Relaxed crystal structures

Cs3AlF6 (R-3), relaxed in r2SCAN:
{"group": "R-3", "cell": {"a": 6.597, "c": 15.823}, "sites": [["Cs", "6c", 0, 0, 0.2483], ["Cs", "3b", 0, 0, 0.5], ["Al", "3a", 0, 0, 0], ["F", "18f", 0.1636, -0.0936, 0.0665]]}

Cs2AlF7 (Cmmm), relaxed in r2SCAN:
{"group": "Cmmm", "cell": {"a": 9.457, "b": 9.576, "c": 3.81}, "sites": [["Cs", "4e", 0.25, 0.25, 0], ["Al", "2c", 0.5, 0, 0.5], ["F", "2b", 0.5, 0, 0], ["F", "4h", 0.3117, 0, 0.5], ["F", "4j", 0, 0.0752, 0.5], ["F", "4j", 0, 0.3123, 0.5]]}

Cs2AlF7 (P4/mmm), relaxed in r2SCAN:
{"group": "P4/mmm", "cell": {"a": 6.632, "c": 3.849}, "sites": [["Cs", "2e", 0, 0.5, 0.5], ["Al", "1a", 0, 0, 0], ["F", "1b", 0, 0, 0.5], ["F", "4j", 0.191, 0.191, 0], ["F", "2h", 0.5, 0.5, 0.3182]]}

K2LiAlF6 (P4/mmm), relaxed in r2SCAN:
{"group": "P4/mmm", "cell": {"a": 5.685, "c": 3.79}, "sites": [["K", "2e", 0, 0.5, 0.5], ["Al", "1a", 0, 0, 0], ["Li", "1c", 0.5, 0.5, 0], ["F", "1b", 0, 0, 0.5], ["F", "1d", 0.5, 0.5, 0.5], ["F", "4j", 0.2213, 0.2213, 0]]}

Cs2AlF5 (P4/mmm), relaxed in PBE0:
{"group": "P4/mmm", "cell": {"a": 6.638, "c": 3.855}, "sites": [["Cs", "2e", 0, 0.5, 0.5], ["Al", "1a", 0, 0, 0], ["F", "1b", 0, 0, 0.5], ["F", "4j", 0.1906, 0.1906, 0]]}
